Relaxed structures: I4/m Nb5Se4(100) on Pm-3m LaMg(110)

2 cells of Nb5Se4(100) on 3 of LaMg(110), with [001] along [1-11]; the film is strained by −0.3% and −2.0% in the plane and +1.2% along its normal. The learned potential PET-MAD placed the film on the substrate, for up to three pairs of terminations. DFT then relaxed up to 6 Å on each side of the interface, with the rest of the substrate held and the rest of the film rigid, and the same atoms of each slab alone.

The interface (15 La, 15 Mg, 30 Nb and 24 Se atoms), relaxed in r2SCAN+rVV10:
84
Lattice="3.9634 5.6052 0 -7.9269 5.6052 0 0 0 43.2" pbc="T T F"
Mg -1.983 2.794 7.406
La -3.965 5.597 7.399
La -0.001 5.597 7.399
Mg -5.946 8.399 7.406
Mg -1.983 8.399 7.406
La -3.965 11.202 7.399
La -3.965 2.804 10.115
La -0.001 2.804 10.115
Mg -5.942 5.608 10.083
Mg -1.978 5.608 10.083
Mg 1.985 5.608 10.083
La -3.965 8.409 10.115
La 0 0 12.898
Mg -1.982 2.803 12.898
Mg 1.982 2.803 12.898
La -3.963 5.605 12.898
La 0 5.605 12.898
Mg -1.982 8.408 12.898
La -0.042 3.491 15.484
Mg -5.701 6.314 15.544
Mg 1.9 6.287 15.623
La -3.804 9.046 15.573
La -4.337 3.136 16.078
Mg -2.397 5.928 16.162
La -3.827 11.051 17.84
Mg 1.856 2.747 17.996
Mg -1.521 2.834 18.426
La 0.126 5.91 18.822
Mg -2.756 8.066 19.051
Se 2.676 4.211 20.06
La -4.008 4.764 20.198
Se -6.66 6.694 20.154
Nb -1.375 1.105 21.044
Nb 0.287 3.45 21.037
Nb -3.077 10.104 21.632
Nb -4.769 7.693 21.683
Se 0.151 5.991 22.018
Se -2.13 3.408 22.145
Nb 2.386 4.438 22.801
Nb 0.593 1.493 22.862
Se -5.074 5.507 23.224
Se -3.072 8.319 23.467
Nb -2.003 1.436 23.946
Nb -0.221 3.975 23.947
Nb -5.392 7.892 24.757
Nb -3.478 10.619 24.764
Se -2.038 5.447 25.016
Se -0.039 8.258 25.018
Se 1.951 4.74 25.491
Se 0.035 1.899 25.599
Nb -4.521 5.114 25.851
Nb -2.51 7.902 25.905
Nb -1.948 3.294 26.564
Nb 0.034 6.096 26.564
Se -4.774 7.399 27.255
Se -2.792 10.202 27.255
Nb -2.515 5.799 27.828
Nb -0.533 8.601 27.828
Se -0.263 4.199 28.402
Se 1.719 7.001 28.402
Nb -5.068 5.504 29.092
Nb -3.086 8.307 29.092
Nb -2.493 3.678 29.798
Nb -0.511 6.481 29.798
Se 0.857 1.306 29.961
Se 2.839 4.109 29.961
Se -2.963 6.114 30.64
Se -0.982 8.917 30.64
Nb 0.35 3.77 30.875
Nb 2.332 6.572 30.875
Nb -4.937 7.507 31.514
Nb -2.955 10.309 31.514
Se -1.787 3.175 32.377
Se 0.195 5.977 32.377
Nb 0.44 1.609 32.671
Nb 2.421 4.411 32.671
Se -5.375 5.714 33.472
Se -3.394 8.517 33.472
Nb 0.09 3.951 34.19
Nb 2.071 6.754 34.19
Nb -5.815 8.125 34.705
Nb -3.833 10.928 34.705
Se -0.175 2.036 36.08
Se 1.806 4.839 36.08

The strained slab of I4/m Nb5Se4(100) alone (30 Nb and 24 Se atoms), relaxed in r2SCAN+rVV10:
54
Lattice="3.9634 5.6052 0 -7.9269 5.6052 0 0 0 30.24" pbc="T T F"
Se -6.83 6.784 6.885
Se -4.848 9.586 6.885
Nb 0.788 3.499 8.243
Nb 2.77 6.302 8.243
Nb -5.119 7.676 8.771
Nb -3.138 10.479 8.771
Se -1.655 3.125 9.391
Se 0.326 5.927 9.391
Nb 0.498 1.602 10.228
Nb 2.48 4.404 10.228
Se -5.173 5.612 10.562
Se -3.191 8.415 10.562
Nb -0.079 4.112 11.369
Nb 1.903 6.914 11.369
Nb -5.369 7.853 12.044
Nb -3.387 10.656 12.044
Se -2.035 5.495 12.28
Se -0.053 8.298 12.28
Se 0.038 1.928 12.946
Se 2.019 4.73 12.946
Nb -4.506 5.142 13.148
Nb -2.524 7.945 13.148
Nb -1.941 3.326 13.854
Nb 0.041 6.128 13.854
Se -4.767 7.431 14.545
Se -2.785 10.234 14.545
Nb -2.507 5.831 15.118
Nb -0.526 8.634 15.118
Se -0.255 4.231 15.692
Se 1.726 7.034 15.692
Nb -5.06 5.536 16.382
Nb -3.079 8.339 16.382
Nb -2.486 3.71 17.088
Nb -0.504 6.513 17.088
Se 0.864 1.339 17.252
Se 2.846 4.141 17.252
Se -2.956 6.146 17.93
Se -0.974 8.949 17.93
Nb 0.357 3.802 18.165
Nb 2.339 6.605 18.165
Nb -4.929 7.539 18.804
Nb -2.948 10.342 18.804
Se -1.779 3.207 19.668
Se 0.202 6.009 19.668
Nb 0.447 1.641 19.962
Nb 2.429 4.444 19.962
Se -5.368 5.746 20.762
Se -3.386 8.549 20.762
Nb 0.097 3.984 21.481
Nb 2.079 6.786 21.481
Nb -5.807 8.158 21.996
Nb -3.825 10.96 21.996
Se -0.168 2.069 23.37
Se 1.814 4.871 23.37
